Relaxed structures: I-4 Cu2ZnSnS4(100) on Pm-3m SrTiO3(100)

1 cell of Cu2ZnSnS4(100) on 4 of SrTiO3(100), with [010] along [011]; the film is strained by +2.5% and +2.3% in the plane and −3.3% along its normal. The learned potential PET-MAD placed the film on the substrate, for up to three pairs of terminations. DFT then relaxed up to 6 Å on each side of the interface, with the rest of the substrate held and the rest of the film rigid, and the same atoms of each slab alone.

The interface (18 Cu, 60 O, 36 S, 9 Sn, 20 Sr, 20 Ti and 9 Zn atoms), relaxed in r2SCAN+rVV10:
172
Lattice="3.902 3.902 0 -7.804 7.804 0 0 0 57.6" pbc="T T F"
O 0.046 1.98 7.129
O -1.913 3.937 7.123
O 1.989 3.937 7.123
O -3.856 5.881 7.129
O 0.046 5.881 7.129
O -5.815 7.839 7.123
O -1.913 7.839 7.123
O -3.856 9.783 7.129
Ti 1.89 1.905 7.217
Ti -2.012 5.806 7.217
Ti 1.89 5.806 7.217
Ti -2.012 9.708 7.217
Sr -0.035 3.886 8.957
Sr 3.867 3.886 8.957
Sr -3.937 7.787 8.957
Sr -0.035 7.787 8.957
O -1.932 1.957 9.057
O -5.834 5.859 9.057
O -1.932 5.859 9.057
O -5.834 9.761 9.057
Ti 1.908 1.948 11.025
O 0.022 1.952 11.008
O -1.923 3.902 11.008
O 1.979 3.902 11.008
Ti -1.994 5.85 11.025
Ti 1.908 5.85 11.025
O -3.88 5.854 11.008
O 0.022 5.854 11.008
O -5.825 7.804 11.008
O -1.923 7.804 11.008
O -3.88 9.756 11.008
Ti -1.994 9.752 11.025
Sr 0 0 12.947
O -1.951 1.951 12.947
O 1.951 1.951 12.947
Sr -3.902 3.902 12.947
Sr 0 3.902 12.947
O -5.853 5.853 12.947
O -1.951 5.853 12.947
Sr -3.902 7.804 12.947
Ti -1.951 1.951 14.898
O 0 1.951 14.898
Ti 1.951 1.951 14.898
O -1.951 3.902 14.898
O 1.951 3.902 14.898
Ti -5.853 5.853 14.898
O -3.902 5.853 14.898
Ti -1.951 5.853 14.898
O 0 5.853 14.898
O -5.853 7.804 14.898
O -1.951 7.804 14.898
O -3.902 9.755 14.898
Sr 0 0 16.849
O -1.951 1.951 16.849
O 1.951 1.951 16.849
Sr -3.902 3.902 16.849
Sr 0 3.902 16.849
O -5.853 5.853 16.849
O -1.951 5.853 16.849
Sr -3.902 7.804 16.849
Ti -1.951 1.951 18.8
O 0 1.951 18.8
Ti 1.951 1.951 18.8
O -1.951 3.902 18.8
O 1.951 3.902 18.8
Ti -5.853 5.853 18.8
O -3.902 5.853 18.8
Ti -1.951 5.853 18.8
O 0 5.853 18.8
O -5.853 7.804 18.8
O -1.951 7.804 18.8
O -3.902 9.755 18.8
O 1.945 1.95 20.713
Sr 0.007 3.894 20.736
Sr 3.901 3.9 20.722
O -1.953 5.847 20.718
O 1.947 5.846 20.721
O -5.841 5.855 20.715
Sr -3.91 7.799 20.733
Sr -0.001 7.796 20.746
O -3.919 9.877 22.621
O 0.018 1.824 22.65
O -1.814 3.898 22.672
O 1.839 3.904 22.709
O -3.923 5.708 22.732
O 0.018 5.977 22.727
O -5.736 7.793 22.704
O -2.094 7.789 22.664
Ti -1.942 1.951 22.773
Ti -1.956 5.834 22.772
Ti -5.85 9.737 22.765
Ti -1.964 9.719 22.765
Sr 0.006 3.892 24.525
Sr -3.913 7.761 24.541
Sr -3.897 11.684 24.471
O -1.813 1.972 24.639
O -1.946 5.851 24.599
Sr -0.016 7.778 24.627
O -5.835 9.748 24.644
O -2.117 9.72 24.611
S -0.039 5.686 27.042
S -3.932 5.954 27.062
Sn -1.779 1.852 28.144
Zn -2.017 5.638 28.203
Cu -5.442 5.656 28.541
Cu 0.802 1.822 28.775
S -6.285 7.611 29.439
S 1.634 3.691 29.629
S -2.09 7.69 29.564
S -2.212 3.813 29.721
Sn -4.192 7.65 30.796
Zn 3.553 3.644 30.882
Cu -0.275 3.705 30.867
Cu -0.245 7.653 30.885
S -0.204 1.765 32.144
S -0.332 5.686 32.105
S -4.209 5.642 32.232
S -4.193 9.599 32.288
Cu 1.657 1.787 33.481
Zn -2.226 5.677 33.487
Sn 1.665 5.683 33.493
Cu -2.231 9.586 33.487
S -6.193 7.644 34.704
S -2.158 7.655 34.743
S 1.649 3.642 34.837
S -2.238 3.794 34.878
Cu -0.28 3.733 36.096
Zn 3.627 3.726 36.096
Sn -4.188 7.634 36.102
Cu -0.294 7.64 36.09
S -0.34 5.693 37.313
S -0.207 1.802 37.352
S -4.204 5.593 37.446
S -4.189 9.647 37.487
Cu 1.657 1.787 38.7
Zn -2.226 5.677 38.705
Sn 1.665 5.683 38.711
Cu -2.231 9.586 38.706
S -6.193 7.644 39.922
S -2.158 7.655 39.961
S 1.649 3.642 40.055
S -2.238 3.794 40.096
Cu -0.28 3.733 41.315
Zn 3.627 3.726 41.315
Sn -4.188 7.634 41.321
Cu -0.294 7.64 41.309
S -0.34 5.693 42.532
S -0.207 1.802 42.57
S -4.204 5.593 42.664
S -4.189 9.647 42.706
Cu 1.657 1.787 43.918
Zn -2.226 5.677 43.924
Sn 1.665 5.683 43.93
Cu -2.231 9.586 43.924
S -6.228 7.653 45.134
S -2.116 7.673 45.164
S 1.672 3.628 45.282
S -2.259 3.785 45.306
Cu -0.293 3.675 46.503
Sn -4.177 7.651 46.45
Zn 3.626 3.811 46.605
Cu -0.294 7.623 46.61
S -0.324 5.605 47.712
S -4.147 5.697 47.846
S -0.449 1.831 47.89
S -4.025 9.618 47.975
Cu 1.646 1.853 48.3
Cu -2.09 8.834 48.875
Zn -2.159 5.689 49.126
Sn 1.397 5.25 49.516
S -3.127 3.766 50.413
S -1.352 7.552 50.505

The strained slab of I-4 Cu2ZnSnS4(100) alone (18 Cu, 36 S, 9 Sn and 9 Zn atoms), relaxed in r2SCAN+rVV10:
72
Lattice="3.902 3.902 0 -7.804 7.804 0 0 0 38.4" pbc="T T F"
S -4.132 4.776 7.427
S -0.34 6.533 7.465
Sn -1.815 2.029 8.401
Zn -2.241 5.592 8.77
Cu -5.445 5.506 9.02
Cu 1.57 1.766 9.574
S -6.196 7.442 9.918
S 1.612 3.857 10
S -2.249 7.559 10.07
S -2.164 3.765 10.188
Zn 3.514 3.683 11.313
Cu -0.274 7.583 11.311
Cu -0.225 3.688 11.378
Sn -4.228 7.59 11.447
S -0.206 1.74 12.619
S -0.345 5.662 12.598
S -4.235 5.53 12.734
S -4.214 9.634 12.765
Cu 1.642 1.751 13.978
Zn -2.241 5.64 13.984
Sn 1.65 5.647 13.99
Cu -2.246 9.55 13.984
S -6.208 7.607 15.201
S -2.173 7.619 15.24
S 1.634 3.606 15.334
S -2.253 3.758 15.375
Cu -0.295 3.697 16.594
Zn 3.612 3.689 16.593
Sn -4.203 7.598 16.599
Cu -0.309 7.604 16.588
S -0.222 1.766 17.849
S -0.355 5.656 17.81
S -4.219 5.556 17.943
S -4.204 9.611 17.984
Cu 1.642 1.751 19.197
Zn -2.241 5.64 19.203
Sn 1.65 5.647 19.209
Cu -2.246 9.55 19.203
S -6.208 7.607 20.42
S -2.173 7.619 20.459
S 1.634 3.606 20.552
S -2.253 3.758 20.594
Cu -0.295 3.697 21.812
Zn 3.612 3.689 21.812
Sn -4.203 7.598 21.818
Cu -0.309 7.604 21.806
S -0.355 5.656 23.029
S -0.222 1.766 23.068
S -4.219 5.556 23.162
S -4.204 9.611 23.203
Cu 1.642 1.751 24.416
Zn -2.241 5.64 24.421
Sn 1.65 5.647 24.427
Cu -2.246 9.55 24.422
S -6.243 7.617 25.631
S -2.131 7.636 25.661
S 1.657 3.591 25.779
S -2.274 3.748 25.804
Sn -4.192 7.614 26.948
Cu -0.308 3.638 27
Zn 3.611 3.774 27.102
Cu -0.309 7.587 27.107
S -0.339 5.568 28.21
S -4.162 5.66 28.344
S -0.464 1.794 28.387
S -4.04 9.581 28.473
Cu 1.631 1.816 28.797
Cu -2.105 8.797 29.372
Zn -2.174 5.652 29.624
Sn 1.382 5.213 30.013
S -3.142 3.729 30.91
S -1.367 7.515 31.002

The interface (18 Cu, 60 O, 36 S, 9 Sn, 20 Sr, 20 Ti and 9 Zn atoms), relaxed in r2SCAN+rVV10:
172
Lattice="3.902 3.902 0 -7.804 7.804 0 0 0 57.6" pbc="T T F"
O 0.046 1.98 6.864
O -1.913 3.937 6.857
O 1.989 3.937 6.857
O -3.856 5.881 6.864
O 0.046 5.881 6.864
O -5.815 7.839 6.857
O -1.913 7.839 6.857
O -3.856 9.783 6.864
Ti 1.89 1.905 6.951
Ti -2.012 5.806 6.951
Ti 1.89 5.806 6.951
Ti -2.012 9.708 6.951
Sr -0.035 3.886 8.691
Sr 3.867 3.886 8.691
Sr -3.937 7.787 8.691
Sr -0.035 7.787 8.691
O -1.932 1.957 8.792
O -5.834 5.859 8.792
O -1.932 5.859 8.792
O -5.834 9.761 8.792
O 0.022 1.952 10.742
O -1.923 3.902 10.743
O 1.979 3.902 10.743
O -3.88 5.854 10.742
O 0.022 5.854 10.742
O -5.825 7.804 10.743
O -1.923 7.804 10.743
O -3.88 9.756 10.742
Ti 1.908 1.948 10.76
Ti -1.994 5.85 10.76
Ti 1.908 5.85 10.76
Ti -1.994 9.752 10.76
Sr 0 0 12.681
O -1.951 1.951 12.681
O 1.951 1.951 12.681
Sr -3.902 3.902 12.681
Sr 0 3.902 12.681
O -5.853 5.853 12.681
O -1.951 5.853 12.681
Sr -3.902 7.804 12.681
Ti -1.951 1.951 14.633
O 0 1.951 14.633
Ti 1.951 1.951 14.633
O -1.951 3.902 14.633
O 1.951 3.902 14.633
Ti -5.853 5.853 14.633
O -3.902 5.853 14.633
Ti -1.951 5.853 14.633
O 0 5.853 14.633
O -5.853 7.804 14.633
O -1.951 7.804 14.633
O -3.902 9.755 14.633
Sr 0 0 16.584
O -1.951 1.951 16.584
O 1.951 1.951 16.584
Sr -3.902 3.902 16.584
Sr 0 3.902 16.584
O -5.853 5.853 16.584
O -1.951 5.853 16.584
Sr -3.902 7.804 16.584
Ti -1.951 1.951 18.535
O 0 1.951 18.535
Ti 1.951 1.951 18.535
O -1.951 3.902 18.535
O 1.951 3.902 18.535
Ti -5.853 5.853 18.535
O -3.902 5.853 18.535
Ti -1.951 5.853 18.535
O 0 5.853 18.535
O -5.853 7.804 18.535
O -1.951 7.804 18.535
O -3.902 9.755 18.535
Sr 0 3.901 20.446
Sr -3.902 7.803 20.447
Sr 0.001 7.801 20.441
O -1.948 1.952 20.467
Sr 3.9 3.902 20.452
O -1.946 5.852 20.461
O -5.85 9.755 20.467
O -1.955 9.755 20.466
O -0.007 1.885 22.448
O -1.881 3.9 22.434
O 1.885 3.903 22.425
O -3.891 5.78 22.397
O -0.004 5.923 22.41
O -5.782 7.804 22.428
O -2.017 7.804 22.432
Ti 1.949 5.848 22.484
Ti -5.851 5.853 22.478
Ti -1.952 5.851 22.477
Ti -5.854 9.752 22.493
O -3.89 9.821 22.455
Sr -3.904 3.904 24.178
Sr -0.004 3.917 24.197
Sr -3.9 7.78 24.207
Sr -3.904 11.701 24.235
O 1.95 1.958 24.365
O 1.883 5.846 24.387
O -5.751 5.856 24.374
O -1.952 5.851 24.383
S -3.65 9.678 26.743
S 0.065 2.019 26.799
Sn -5.654 9.739 27.974
Zn -1.265 1.73 28.518
Cu -2.384 9.942 28.492
Cu -1.837 5.853 29.066
S -1.89 7.948 29.435
S -1.842 3.775 29.509
S -5.759 7.844 29.614
S 1.995 3.826 29.651
Cu -7.724 7.794 30.824
Cu 0.033 3.882 30.877
Zn -3.815 7.833 30.866
Sn -3.845 3.89 30.975
S 0.04 1.927 32.113
S -3.709 9.792 32.153
S 0.082 5.707 32.264
S -3.791 5.958 32.291
Zn -1.835 1.936 33.51
Cu -1.841 5.845 33.51
Cu -5.756 5.85 33.504
Sn -5.748 9.746 33.516
S -1.901 7.804 34.727
S -1.768 3.914 34.766
S 2.055 3.955 34.901
S -5.764 7.705 34.86
Sn -3.797 3.893 36.125
Cu 0.096 3.899 36.114
Cu -7.694 7.796 36.12
Zn -3.786 7.789 36.119
S 0.051 1.951 37.336
S -3.719 9.767 37.375
S 0.089 5.754 37.469
S -3.798 5.906 37.51
Zn -1.835 1.936 38.729
Cu -1.841 5.845 38.729
Cu -5.756 5.85 38.723
Sn -5.748 9.746 38.735
S -1.901 7.804 39.946
S -1.768 3.914 39.984
S 2.055 3.955 40.12
S -5.764 7.705 40.078
Sn -3.797 3.893 41.344
Cu 0.096 3.899 41.332
Cu -7.694 7.796 41.338
Zn -3.786 7.789 41.338
S 0.051 1.951 42.555
S -3.719 9.767 42.594
S 0.089 5.754 42.688
S -3.798 5.906 42.729
Zn -1.835 1.936 43.947
Cu -1.841 5.845 43.947
Cu -5.756 5.85 43.942
Sn -5.748 9.746 43.953
S -1.736 3.921 45.191
S -1.932 7.796 45.155
S 2.057 3.96 45.339
S -5.774 7.707 45.293
Sn -3.794 3.923 46.509
Cu 0.099 3.938 46.584
Cu -7.7 7.812 46.603
Zn -3.81 7.827 46.587
S 0.158 1.982 47.794
S -3.816 9.77 47.831
S 0.237 5.825 47.937
S -3.971 5.891 47.99
Cu -1.863 5.858 48.285
Zn 2.305 5.193 48.983
Cu -5.969 6.473 49.03
Sn -5.731 9.666 49.454
S 1.891 3.89 50.678
S -5.602 7.737 50.737

The strained slab of I-4 Cu2ZnSnS4(100) alone (18 Cu, 36 S, 9 Sn and 9 Zn atoms), relaxed in r2SCAN+rVV10:
72
Lattice="3.902 3.902 0 -7.804 7.804 0 0 0 38.4" pbc="T T F"
S -3.707 9.568 7.2
S 0.119 2.099 7.26
Sn -5.648 9.725 8.466
Cu -2.465 9.984 8.924
Zn -1.188 1.693 8.959
Cu -1.821 5.855 9.615
S -1.873 7.967 9.919
S -1.83 3.759 9.991
S 2.021 3.832 10.132
S -5.765 7.826 10.104
Cu 0.051 3.895 11.342
Cu -7.716 7.789 11.323
Zn -3.807 7.816 11.332
Sn -3.828 3.882 11.426
S 0.051 1.936 12.593
S -3.704 9.773 12.634
S 0.091 5.723 12.737
S -3.783 5.93 12.759
Zn -1.827 1.929 13.984
Cu -5.748 5.844 13.979
Cu -1.833 5.838 13.985
Sn -5.74 9.739 13.99
S -1.76 3.908 15.24
S -1.893 7.798 15.201
S -5.756 7.698 15.334
S 2.063 3.949 15.375
Sn -3.789 3.886 16.6
Cu 0.104 3.893 16.588
Cu -7.686 7.79 16.594
Zn -3.778 7.782 16.594
S 0.058 1.945 17.811
S -3.711 9.761 17.849
S 0.097 5.747 17.944
S -3.79 5.899 17.985
Zn -1.827 1.929 19.203
Cu -5.748 5.844 19.197
Cu -1.833 5.838 19.203
Sn -5.74 9.739 19.209
S -1.893 7.798 20.42
S -1.76 3.908 20.459
S 2.063 3.949 20.594
S -5.756 7.698 20.553
Sn -3.789 3.886 21.818
Cu 0.104 3.893 21.806
Cu -7.686 7.79 21.813
Zn -3.778 7.782 21.812
S 0.058 1.945 23.029
S -3.711 9.761 23.068
S 0.097 5.747 23.162
S -3.79 5.899 23.203
Zn -1.827 1.929 24.422
Cu -5.748 5.844 24.416
Cu -1.833 5.838 24.422
Sn -5.74 9.739 24.427
S -1.924 7.79 25.63
S -1.728 3.915 25.665
S 2.065 3.953 25.814
S -5.766 7.7 25.768
Sn -3.786 3.916 26.983
Cu 0.107 3.931 27.058
Cu -7.692 7.805 27.077
Zn -3.802 7.82 27.061
S 0.166 1.976 28.268
S -3.808 9.763 28.305
S 0.244 5.818 28.411
S -3.963 5.884 28.464
Cu -1.855 5.851 28.76
Zn 2.313 5.186 29.458
Cu -5.961 6.467 29.505
Sn -5.723 9.659 29.929
S 1.899 3.884 31.152
S -5.594 7.73 31.212
